Relaxed structures from a DFT study of MoBr3 adsorbed on Mo(111)

They can include metastable forms and reference structures, such as a clean host or a free molecule. Learned potentials proposed many of the starting structures, and made any amorphous part.

A slab (Br3Mo85), relaxed in rev-vdW-DF2 with the first 42 atoms held:
88
Lattice="11.7814 0 0 -5.8907 10.203 0 0 0 25" pbc="T T F"
Mo 9.257 0.486 6
Mo 1.683 1.943 6
Mo 5.891 3.401 6
Mo -1.683 4.859 6
Mo 2.525 6.316 6
Mo 6.732 7.774 6
Mo -0.841 9.231 6
Mo 6.732 0.972 6.909
Mo -0.841 2.429 6.909
Mo 3.366 3.887 6.909
Mo 7.574 5.344 6.909
Mo 0 6.802 6.909
Mo 4.208 8.26 6.909
Mo -3.366 9.717 6.909
Mo 0 0 7.818
Mo 4.208 1.458 7.818
Mo 8.415 2.915 7.818
Mo 0.842 4.373 7.818
Mo 5.049 5.83 7.818
Mo -2.525 7.288 7.818
Mo 1.683 8.745 7.818
Mo 9.257 0.486 8.727
Mo 1.683 1.943 8.727
Mo 5.891 3.401 8.727
Mo -1.683 4.859 8.727
Mo 2.525 6.316 8.727
Mo 6.732 7.774 8.727
Mo -0.841 9.231 8.727
Mo 6.732 0.972 9.636
Mo -0.841 2.429 9.636
Mo 3.366 3.887 9.636
Mo 7.574 5.344 9.636
Mo 0 6.802 9.636
Mo 4.208 8.26 9.636
Mo -3.366 9.717 9.636
Mo 0 0 10.545
Mo 4.208 1.458 10.545
Mo 8.415 2.915 10.545
Mo 0.842 4.373 10.545
Mo 5.049 5.83 10.545
Mo -2.525 7.288 10.545
Mo 1.683 8.745 10.545
Mo 5.889 3.401 11.449
Mo 9.252 0.487 11.47
Mo 1.685 1.946 11.468
Mo -1.679 4.855 11.471
Mo 2.524 6.321 11.473
Mo 6.736 7.769 11.469
Mo -0.844 9.229 11.474
Mo 6.724 0.959 12.377
Mo -0.837 2.426 12.384
Mo 3.361 3.894 12.375
Mo 7.582 5.337 12.374
Mo -0.001 6.799 12.395
Mo 4.205 8.258 12.384
Mo -3.367 9.71 12.385
Mo 4.2 1.46 13.309
Mo 8.409 2.908 13.312
Mo 0.863 4.381 13.308
Mo 5.051 5.826 13.31
Mo -2.531 7.26 13.307
Mo 1.66 8.756 13.306
Mo 5.887 10.201 13.296
Mo 9.253 0.482 14.238
Mo 1.676 1.938 14.233
Mo 5.887 3.395 14.164
Mo 6.726 7.77 14.23
Mo -1.682 4.831 14.266
Mo 2.54 6.328 14.273
Mo -0.869 9.236 14.275
Mo -0.814 2.423 15.019
Mo -0.007 6.798 15.032
Mo 4.194 8.283 15.018
Mo -3.392 9.69 15.02
Mo 6.701 0.954 15.089
Mo 3.361 3.91 15.086
Mo 7.593 5.322 15.085
Mo 5.881 10.198 15.748
Mo 4.139 1.385 15.848
Mo 0.813 4.392 15.783
Mo -2.501 7.293 15.779
Mo 1.671 8.708 15.78
Mo 8.508 2.895 15.852
Mo 5.017 5.917 15.853
Mo 5.887 3.398 16.579
Br 7.338 1.33 17.731
Br 3.366 3.191 17.725
Br 6.971 5.692 17.722

A slab (Br3Mo85), relaxed in rev-vdW-DF2 with the first 42 atoms held:
88
Lattice="11.7814 0 0 -5.8907 10.203 0 0 0 25" pbc="T T F"
Mo 9.257 0.486 6
Mo 1.683 1.943 6
Mo 5.891 3.401 6
Mo -1.683 4.859 6
Mo 2.525 6.316 6
Mo 6.732 7.774 6
Mo -0.841 9.231 6
Mo 6.732 0.972 6.909
Mo -0.841 2.429 6.909
Mo 3.366 3.887 6.909
Mo 7.574 5.344 6.909
Mo 0 6.802 6.909
Mo 4.208 8.26 6.909
Mo -3.366 9.717 6.909
Mo 0 0 7.818
Mo 4.208 1.458 7.818
Mo 8.415 2.915 7.818
Mo 0.842 4.373 7.818
Mo 5.049 5.83 7.818
Mo -2.525 7.288 7.818
Mo 1.683 8.745 7.818
Mo 9.257 0.486 8.727
Mo 1.683 1.943 8.727
Mo 5.891 3.401 8.727
Mo -1.683 4.859 8.727
Mo 2.525 6.316 8.727
Mo 6.732 7.774 8.727
Mo -0.841 9.231 8.727
Mo 6.732 0.972 9.636
Mo -0.841 2.429 9.636
Mo 3.366 3.887 9.636
Mo 7.574 5.344 9.636
Mo 0 6.802 9.636
Mo 4.208 8.26 9.636
Mo -3.366 9.717 9.636
Mo 0 0 10.545
Mo 4.208 1.458 10.545
Mo 8.415 2.915 10.545
Mo 0.842 4.373 10.545
Mo 5.049 5.83 10.545
Mo -2.525 7.288 10.545
Mo 1.683 8.745 10.545
Mo 5.891 3.387 11.446
Mo 9.25 0.485 11.475
Mo 1.687 1.943 11.468
Mo -1.683 4.854 11.466
Mo 2.519 6.32 11.469
Mo 6.738 7.774 11.463
Mo -0.839 9.232 11.477
Mo 6.723 0.96 12.382
Mo -0.841 2.425 12.384
Mo 3.367 3.891 12.37
Mo 7.572 5.346 12.387
Mo 0.002 6.8 12.402
Mo 4.204 8.255 12.387
Mo -3.365 9.713 12.389
Mo 4.214 1.469 13.32
Mo 8.399 2.904 13.305
Mo 0.861 4.38 13.297
Mo 5.039 5.833 13.264
Mo -2.522 7.273 13.297
Mo 1.664 8.748 13.316
Mo 5.883 10.192 13.292
Mo 9.255 0.485 14.239
Mo 1.671 1.939 14.193
Mo 5.882 3.423 14.181
Mo -1.675 4.835 14.252
Mo 2.54 6.321 14.268
Mo 6.72 7.759 14.254
Mo -0.859 9.256 14.285
Mo -0.812 2.416 15.004
Mo 7.583 5.343 15.042
Mo 0.003 6.789 15.031
Mo 4.198 8.264 15.022
Mo -3.387 9.707 15.015
Mo 6.716 0.926 15.1
Mo 3.376 3.928 15.088
Mo 5.889 10.188 15.744
Mo 4.114 1.464 15.849
Mo 8.44 2.965 15.838
Mo 0.823 4.336 15.793
Mo -2.519 7.264 15.752
Mo 1.685 8.697 15.794
Mo 5.058 5.888 15.903
Mo 5.952 3.414 16.627
Br 2.565 3.107 17.536
Br 7.337 1.33 17.74
Br 5.504 5.334 18.394

A slab (Br3Mo85), relaxed in rev-vdW-DF2 with the first 42 atoms held:
88
Lattice="11.7814 0 0 -5.8907 10.203 0 0 0 25" pbc="T T F"
Mo 9.257 0.486 6
Mo 1.683 1.943 6
Mo 5.891 3.401 6
Mo -1.683 4.859 6
Mo 2.525 6.316 6
Mo 6.732 7.774 6
Mo -0.841 9.231 6
Mo 6.732 0.972 6.909
Mo -0.841 2.429 6.909
Mo 3.366 3.887 6.909
Mo 7.574 5.344 6.909
Mo 0 6.802 6.909
Mo 4.208 8.26 6.909
Mo -3.366 9.717 6.909
Mo 0 0 7.818
Mo 4.208 1.458 7.818
Mo 8.415 2.915 7.818
Mo 0.842 4.373 7.818
Mo 5.049 5.83 7.818
Mo -2.525 7.288 7.818
Mo 1.683 8.745 7.818
Mo 9.257 0.486 8.727
Mo 1.683 1.943 8.727
Mo 5.891 3.401 8.727
Mo -1.683 4.859 8.727
Mo 2.525 6.316 8.727
Mo 6.732 7.774 8.727
Mo -0.841 9.231 8.727
Mo 6.732 0.972 9.636
Mo -0.841 2.429 9.636
Mo 3.366 3.887 9.636
Mo 7.574 5.344 9.636
Mo 0 6.802 9.636
Mo 4.208 8.26 9.636
Mo -3.366 9.717 9.636
Mo 0 0 10.545
Mo 4.208 1.458 10.545
Mo 8.415 2.915 10.545
Mo 0.842 4.373 10.545
Mo 5.049 5.83 10.545
Mo -2.525 7.288 10.545
Mo 1.683 8.745 10.545
Mo 9.259 0.485 11.446
Mo 1.683 1.939 11.472
Mo 5.888 3.405 11.47
Mo -1.681 4.858 11.47
Mo 2.522 6.312 11.473
Mo 6.727 7.777 11.474
Mo -0.841 9.235 11.471
Mo 6.726 0.965 12.367
Mo -0.842 2.427 12.366
Mo 3.363 3.88 12.388
Mo 7.574 5.346 12.386
Mo -0.005 6.8 12.386
Mo 4.213 8.251 12.377
Mo -3.358 9.712 12.395
Mo 11.774 0.004 13.316
Mo 4.228 1.465 13.309
Mo 8.409 2.91 13.309
Mo 0.831 4.346 13.306
Mo 5.028 5.841 13.306
Mo -2.533 7.29 13.294
Mo 1.682 8.744 13.305
Mo 9.238 0.486 14.161
Mo 5.911 3.415 14.233
Mo -1.694 4.857 14.236
Mo 2.494 6.313 14.242
Mo 1.683 1.917 14.268
Mo 6.724 7.775 14.276
Mo -0.843 9.232 14.273
Mo 3.358 3.887 15.019
Mo 7.557 5.35 15.02
Mo -0.018 6.778 15.018
Mo -3.337 9.722 15.034
Mo 6.727 0.97 15.08
Mo -0.853 2.437 15.073
Mo 4.201 8.246 15.08
Mo -2.533 7.283 15.74
Mo 4.197 1.493 15.788
Mo 0.853 4.373 15.781
Mo 5.033 5.791 15.776
Mo 1.635 8.659 15.85
Mo -5.818 10.176 15.817
Mo 8.391 2.997 15.893
Mo 9.245 0.502 16.584
Br 6.84 1.593 17.7
Br -1.327 2.763 17.72
Br 3.521 8.223 17.755

A slab (Br3Mo85), relaxed in rev-vdW-DF2 with the first 42 atoms held:
88
Lattice="11.7814 0 0 -5.8907 10.203 0 0 0 25" pbc="T T F"
Mo 9.257 0.486 6
Mo 1.683 1.943 6
Mo 5.891 3.401 6
Mo -1.683 4.859 6
Mo 2.525 6.316 6
Mo 6.732 7.774 6
Mo -0.841 9.231 6
Mo 6.732 0.972 6.909
Mo -0.841 2.429 6.909
Mo 3.366 3.887 6.909
Mo 7.574 5.344 6.909
Mo 0 6.802 6.909
Mo 4.208 8.26 6.909
Mo -3.366 9.717 6.909
Mo 0 0 7.818
Mo 4.208 1.458 7.818
Mo 8.415 2.915 7.818
Mo 0.842 4.373 7.818
Mo 5.049 5.83 7.818
Mo -2.525 7.288 7.818
Mo 1.683 8.745 7.818
Mo 9.257 0.486 8.727
Mo 1.683 1.943 8.727
Mo 5.891 3.401 8.727
Mo -1.683 4.859 8.727
Mo 2.525 6.316 8.727
Mo 6.732 7.774 8.727
Mo -0.841 9.231 8.727
Mo 6.732 0.972 9.636
Mo -0.841 2.429 9.636
Mo 3.366 3.887 9.636
Mo 7.574 5.344 9.636
Mo 0 6.802 9.636
Mo 4.208 8.26 9.636
Mo -3.366 9.717 9.636
Mo 0 0 10.545
Mo 4.208 1.458 10.545
Mo 8.415 2.915 10.545
Mo 0.842 4.373 10.545
Mo 5.049 5.83 10.545
Mo -2.525 7.288 10.545
Mo 1.683 8.745 10.545
Mo 2.524 6.316 11.441
Mo 9.262 0.489 11.468
Mo 1.686 1.942 11.465
Mo 5.89 3.397 11.47
Mo -1.689 4.861 11.467
Mo 6.732 7.774 11.463
Mo -0.843 9.232 11.465
Mo 6.733 0.966 12.398
Mo -0.845 2.427 12.396
Mo 3.367 3.881 12.397
Mo 7.572 5.338 12.396
Mo -0.004 6.797 12.394
Mo 4.206 8.255 12.395
Mo -3.368 9.714 12.401
Mo 4.196 1.458 13.293
Mo 8.411 2.913 13.295
Mo 0.841 4.376 13.252
Mo 5.04 5.829 13.254
Mo -2.52 7.29 13.295
Mo 1.682 8.736 13.251
Mo 5.884 10.193 13.292
Mo 2.519 6.308 14.214
Mo 9.236 0.471 14.265
Mo 1.651 1.962 14.259
Mo 5.885 3.412 14.268
Mo -1.679 4.845 14.26
Mo 6.724 7.739 14.252
Mo -0.815 9.237 14.26
Mo 6.726 0.97 15.019
Mo -0.851 2.424 15.02
Mo 3.357 3.875 15.049
Mo 7.575 5.338 15.021
Mo -0.011 6.801 15.047
Mo 4.21 8.252 15.045
Mo -3.375 9.714 15.008
Mo 4.185 1.452 15.745
Mo 8.406 2.911 15.739
Mo -2.527 7.298 15.746
Mo 5.887 10.185 15.744
Mo 0.831 4.379 15.894
Mo 5.031 5.829 15.894
Mo 1.679 8.724 15.895
Mo 2.519 6.311 16.739
Br 1.069 4.686 18.393
Br 4.636 5.873 18.394
Br 1.804 8.363 18.396
